Relaxed structures: amorphous Ta77Ti16Nb7 oxide

A learned potential made each cell by melting and quenching, and DFT then relaxed it at 0 K.

A cell of the glass, with its volume free (Nb2O68Ta22Ti4), relaxed in r2SCAN+rVV10:
96
Lattice="10.7772 0 0 0 10.7772 0 0 0 10.7772" pbc="T T T"
O 9.937 7.135 0.015
O 2.737 9.526 0.086
O 5.34 10.041 0.126
O 5.333 4.72 0.234
O 8.6 1.226 0.275
Nb 8.072 7.467 0.25
O 5.883 1.727 0.352
O 10.096 3.776 0.631
O 0.524 10.629 0.61
Ta 7.019 0.121 0.651
O 1.983 4.612 0.802
Ta 8.418 2.887 1.151
O 6.528 6.976 1.526
O 3.772 6.126 1.617
Ta 1.802 9.758 1.799
O 2.468 0.936 2.027
O 7.086 4.052 2.083
Ta 5.633 5.2 2.212
O 8.783 7.484 2.191
O 0.774 8.198 2.228
O 7.278 1.486 2.32
O 7.128 9.703 2.252
Ti 2.571 5.043 2.615
O 0.461 5.412 2.71
O 9.467 2.777 2.844
O 3.262 9.413 2.938
O 4.274 4.168 2.986
Ti 10.387 7.038 3.013
Ta 7.054 8.097 3.234
O 1.679 3.394 3.314
O 0.697 10.763 3.635
Ta 1.953 1.471 3.694
O 9.102 5.333 3.815
Ta 10.522 3.943 3.856
O 6.536 5.941 3.941
O 5.326 8.312 3.914
O 5.511 0.335 3.984
O 2.463 6.146 4.126
Ta 6.985 1.366 4.178
O 8.571 0.409 4.536
Ta 4.193 9.721 4.628
O 8.226 8.337 4.653
O 6.648 3.183 4.8
O 10.668 7.337 4.802
O 3.193 0.758 4.856
O 0.335 2.129 4.86
Ti 10.237 0.379 5.173
Ta 7.75 5.018 5.191
O 9.1 3.562 5.531
O 0.465 4.735 5.59
Ti 1.444 6.297 5.586
O 2.673 8.933 5.576
O 4.354 3.876 5.984
O 10.725 9.624 6.099
O 8.509 6.348 6.217
O 5.305 9.615 6.171
O 6.548 1.184 6.383
Ta 9.394 8.085 6.375
O 9.959 1.2 6.83
Ta 5.821 2.934 6.755
Ta 10.481 2.986 6.847
O 2.583 5.759 6.906
O 8.17 9.498 6.897
O 6.881 4.552 7.028
O 0.708 7.493 7.128
O 1.59 3.053 7.155
Ta 1.756 9.257 7.212
Ta 3.147 4.08 7.503
Ta 6.525 10.101 7.572
O 1.815 0.244 7.831
O 4.21 2.359 7.86
O 3.167 8.525 8.21
O 9.342 7.712 8.253
O 4.605 10.617 8.403
O 9.928 3.354 8.542
O 6.074 8.579 8.613
O 6.291 2.876 8.697
O 4.552 5.077 8.702
O 0.208 5.409 8.996
O 0.747 9.207 9.097
O 6.867 0.392 9.183
Ta 0.204 7.284 9.215
O 2.487 4.097 9.397
Ta 6.438 4.723 9.401
Nb 4.987 1.358 9.484
O 7.335 6.393 9.644
Ta 4.449 8.87 9.623
Ta 1.571 0.227 9.827
O 0.773 1.945 9.811
Ta 0.549 3.805 10.011
O 2.028 6.84 9.974
O 3.23 1.193 10.142
O 4.592 7.18 10.298
O 7.773 3.922 10.434
Ta 3.363 5.632 10.449
O 7.958 9.22 10.66

A cell of the glass, with its volume free (Nb2O70Ta22Ti5), relaxed in r2SCAN+rVV10:
99
Lattice="10.9733 0 0 0 10.9733 0 0 0 10.9733" pbc="T T T"
O 9.246 1.985 0.034
Ta 9.163 4.062 0.022
Ta 2.72 1.559 0.171
Ta 8.358 7.582 0.227
O 9.298 5.943 0.358
O 3.871 3.039 0.533
O 0.18 3.932 0.626
O 4.577 9.392 0.721
O 3.867 6.87 1.001
O 9.926 8.68 1.009
O 7.56 0.606 1.064
Ta 4.189 4.863 1.12
Ti 6.221 10.138 1.247
O 6.003 4.258 1.415
O 7.259 8.676 1.637
O 8.441 3.58 1.719
O 1.773 1.918 1.799
Ta 3.066 8.586 1.76
O 1.165 9.109 1.763
O 10.148 0.214 1.988
Ta 8.949 1.681 2.101
O 2.569 4.533 2.115
Ta 1.068 3.53 2.613
O 5.707 0.124 2.663
O 3.179 10.106 2.917
O 4.798 5.542 2.956
O 7.55 6.354 3.004
Ta 10.584 9.54 2.991
Ti 6.557 4.583 3.143
O 10.273 2.599 3.314
O 2.795 7.464 3.398
O 0.434 5.219 3.453
O 7.877 1.549 3.639
O 8.801 9.313 3.625
Ta 7.353 8.023 3.735
O 5.455 8.151 3.749
O 0.07 7.893 3.903
O 5.658 3.141 4.009
O 0.734 10.572 4.105
Ti 5.874 1.12 4.171
O 1.872 3.011 4.25
O 8.043 4.078 4.332
O 4.056 1.144 4.505
Ta 4.37 6.666 4.511
Ta 1.136 6.504 4.591
Ta 2.618 10.913 4.589
Nb 9.068 2.761 5.105
O 2.843 5.687 5.112
O 5.742 5.401 5.168
O 6.492 10.683 5.225
O 7.685 7.658 5.555
O 3.308 9.658 5.684
O 10.82 3.267 5.834
O 8.831 1.101 6.046
Ta 5.425 3.702 6.049
Ta 1.786 2.859 6.135
O 1.841 1.045 6.177
O 6.326 2.045 6.16
O 0.302 5.817 6.179
O 4.573 7.481 6.306
O 1.605 7.94 6.292
O 3.644 3.342 6.366
O 8.673 3.736 6.804
Ta 7.238 0.369 6.868
O 10.059 8.465 6.93
Nb 3.281 8.43 7.248
Ti 10.186 4.47 7.394
Ta 8.282 7.834 7.377
O 7.807 9.676 7.509
O 9.393 6.199 7.64
Ta 0.347 7.276 7.699
O 1.24 3.783 7.78
O 5.824 4.296 7.775
O 5.563 10.921 7.953
O 6.792 6.793 8.055
O 3.152 9.98 8.343
O 2.403 7.053 8.379
O 7.801 1.28 8.62
O 0.358 5.8 8.971
O 4.569 8.116 9.124
O 10.093 3.709 9.24
O 0.423 8.525 9.183
Ta 6.339 5.456 9.267
Ta 4.795 10.108 9.406
O 8.643 8.077 9.482
O 1.889 2.456 9.779
Ta 1.045 4.205 9.762
O 7.597 4.232 9.935
O 9.885 10.495 10.026
O 4.644 5.397 10.089
Ti 3.305 6.968 10.053
Ta 8.323 0.472 10.173
O 6.697 10.176 10.266
O 4.229 0.609 10.432
O 2.363 5.298 10.548
O 6.774 6.686 10.759
Ta 0.429 9.451 10.794
O 1.536 10.949 10.822
O 2.286 8.331 10.851

A cell of the glass, with its volume free (Nb2O68Ta22Ti4), relaxed in r2SCAN+rVV10:
96
Lattice="10.8132 0 0 0 10.8132 0 0 0 10.8132" pbc="T T T"
Ta 5.513 1.63 0.054
O 2.228 2.541 0.369
O 10.086 8.516 0.478
Ti 8.319 8.922 0.576
Ta 3.044 4.194 1.041
O 1.065 4.817 0.997
Ti 0.829 9.234 1.019
O 7.247 1.974 1.186
O 4.81 3.244 1.202
Ta 10.128 4.606 1.494
O 2.989 9.678 1.481
O 0.003 10.804 1.515
Ta 9.193 0.996 1.572
O 7.056 7.951 1.697
O 4.359 5.769 1.841
Ta 6.152 6.152 1.783
O 5.157 0.947 1.96
O 9.641 2.887 2.04
O 9.431 6.326 2.005
O 6.998 4.526 2.243
O 8.024 10.132 2.169
Ti 6.24 2.881 2.535
O 0.891 8.12 2.585
O 2.575 4.04 2.842
Ta 3.926 10.525 2.808
O 2.935 1.378 3.26
O 5.424 9.427 3.287
O 9.531 0.893 3.454
O 10.764 5.005 3.479
Ta 10.469 7.079 3.486
Ta 7.221 8.871 3.585
O 6.668 6.809 3.772
O 9.076 8.224 3.785
O 7.077 2.17 4.011
O 4.909 3.28 4
Ta 2.925 2.888 4.294
O 3.167 10.037 4.488
O 7.652 10.39 4.845
Ta 8.733 1.45 4.993
O 1.182 2.642 5.067
O 9.467 3.229 5.172
Ta 0.236 4.289 5.238
O 2.329 4.805 5.277
O 0.419 6.618 5.268
O 7.017 4.36 5.509
O 6.741 8.365 5.649
Ta 5.953 2.852 5.683
O 4.928 5.771 5.744
Ta 6.96 6.288 5.721
O 8.793 6.312 5.942
O 3.136 7.841 5.899
O 3.901 2.305 6.002
O 9.938 0.676 6.116
O 9.737 8.64 6.244
Ta 3.232 9.637 6.342
O 7.087 1.396 6.371
Ta 3.27 6.004 6.445
O 4.939 10.6 6.428
O 1.469 10.277 6.507
Ta 6.758 10.066 6.663
O 10.755 4.822 7.031
Ta 10.433 7.016 7.132
Ta 10.574 10.029 7.25
O 5.62 3.296 7.492
O 6.754 6.416 7.672
O 3.033 4.463 7.755
O 1.652 6.658 7.816
Ta 3.791 2.848 7.942
O 8.356 10.454 7.879
O 4.249 6.709 8.135
O 6.085 9 8.081
O 8.809 2.848 8.295
O 3.159 9.344 8.328
O 2.352 1.633 8.43
O 0.091 8.517 8.358
O 10.6 0.605 8.647
O 9.492 6.226 8.568
Nb 9.842 4.314 8.835
Nb 6.067 7.355 9.132
Ta 8.662 1.082 9.157
O 0.623 3.505 9.228
Ta 2.779 6.944 9.386
O 6.821 1.463 9.482
O 4.462 2.719 9.707
Ta 1.117 1.639 9.893
O 7.574 8.238 9.93
Ti 3.309 9.668 10.127
O 4.359 8.016 10.185
O 4.654 0.051 10.326
O 3.029 5.373 10.327
O 1.676 10.671 10.399
O 1.864 8.142 10.52
O 9.969 1.819 10.603
O 9.25 4.591 10.614
O 6.26 6.13 10.688
O 8.527 10.714 10.715

A cell of the glass, with its volume free (Nb2O70Ta22Ti5), relaxed in r2SCAN+rVV10:
99
Lattice="11.3857 0 0 0 11.3857 0 0 0 11.3857" pbc="T T T"
Ta 3.342 6.211 0.062
O 1.553 5.625 0.268
O 2.333 0.766 0.491
Ta 11.212 4.971 0.745
O 6.572 5.908 0.691
Ta 9.727 8.576 0.711
O 0.868 2.996 0.895
O 4.08 4.636 0.918
O 10.571 6.749 0.882
O 6.098 3.269 1.242
Ta 4.082 0.3 1.368
O 3.839 7.273 1.461
Ta 7.409 1.827 1.629
O 8.822 3.167 1.641
O 8.256 7.837 1.594
O 4.273 9.836 1.558
O 0.266 0.687 1.857
O 10.574 9.699 1.878
O 5.785 0.75 1.998
O 3.571 2.297 2.012
O 8.663 0.4 2.08
Ti 1.653 1.958 2.203
Ta 7.128 6.444 2.348
Ti 4.386 3.841 2.614
O 10.926 4.514 2.572
Ta 4.328 8.514 2.96
O 3.072 0.233 3.13
O 6.108 7.824 3.098
Ta 10.251 11.381 3.07
O 5.649 5.223 3.152
O 8.33 5.371 3.308
O 2.403 8.796 3.374
O 7.387 2.364 3.513
Ta 9.258 3.566 3.526
O 1.262 2.777 3.734
O 3.139 4.624 3.654
O 9.969 1.844 3.765
O 4.881 9.83 4.219
O 1.221 6.415 4.313
O 9.457 10.084 4.279
Ta 0.877 4.525 4.452
O 3.927 7.137 4.49
O 0.265 0.068 4.556
O 5.077 3.275 4.7
Ti 3.916 11.258 4.708
O 10.437 4.473 4.933
Nb 4.756 5.473 4.952
Nb 1.883 8.039 4.976
O 8.156 3.7 5.308
O 8.982 7.074 5.319
O 0.148 8.638 5.319
O 5.447 0.838 5.362
Ta 6.786 2.185 5.369
O 2.622 10.272 5.645
O 2.94 1.423 5.716
O 6.446 5.9 5.69
Ta 9.596 8.763 5.666
Ti 8.207 5.447 5.918
Ta 1.265 0.3 6.063
O 8.141 1.059 6.134
O 1.41 4.26 6.174
O 4.028 4.661 6.447
O 7.992 9.676 6.463
Ta 4.177 2.636 6.668
O 2.714 7.511 6.686
O 0.603 1.873 6.919
O 6.088 2.867 7.036
O 0.632 10.587 7.433
Ti 8.111 11.155 7.37
O 10.064 8.683 7.489
O 8.398 5.131 7.651
O 4.51 1.027 7.977
O 2.99 3.026 8.04
Ta 1.074 3.394 7.98
O 10.72 4.097 8.131
Ta 2.315 6.953 8.432
O 9.523 10.956 8.64
O 1.694 5.257 8.694
O 0.918 8.081 8.672
Ta 11.106 9.561 8.836
O 7.024 0.017 8.873
O 8.733 2.178 9.002
Ta 9.064 3.968 9.106
Ta 5.488 1.082 9.527
O 0.931 2.314 9.635
O 5.242 2.848 9.998
O 3.168 7.528 9.998
O 7.472 4.441 10.094
O 4.637 5.544 10.122
O 0.493 10.878 10.132
Ta 8.691 0.344 10.296
O 10.354 8.573 10.288
O 10.149 4.397 10.705
O 4.618 0.142 10.835
Ta 0.631 1.134 11.044
Ta 5.849 4.388 11.027
O 10.08 1.249 11.134
O 7.191 1.269 11.09
O 8.662 10.139 11.239
